Relaxed crystal structures

YbNiB4 (Pbam), relaxed in r2SCAN:
{"group": "Pbam", "cell": {"a": 5.873, "b": 11.384, "c": 3.33}, "sites": [["Yb", "4g", 0.1277, 0.1503, 0], ["Ni", "4g", 0.1338, 0.4122, 0], ["B", "4h", 0.0227, 0.6916, 0.5], ["B", "4h", 0.1128, 0.5471, 0.5], ["B", "4h", 0.1373, 0.9676, 0.5], ["B", "4h", 0.2159, 0.8153, 0.5]]}

HfTiB4 (Immm), relaxed in r2SCAN:
{"group": "Immm", "cell": {"a": 3.085, "b": 5.336, "c": 6.744}, "sites": [["Hf", "2a", 0, 0, 0], ["Ti", "2c", 0.5, 0.5, 0], ["B", "8l", 0, 0.3335, 0.2482]]}
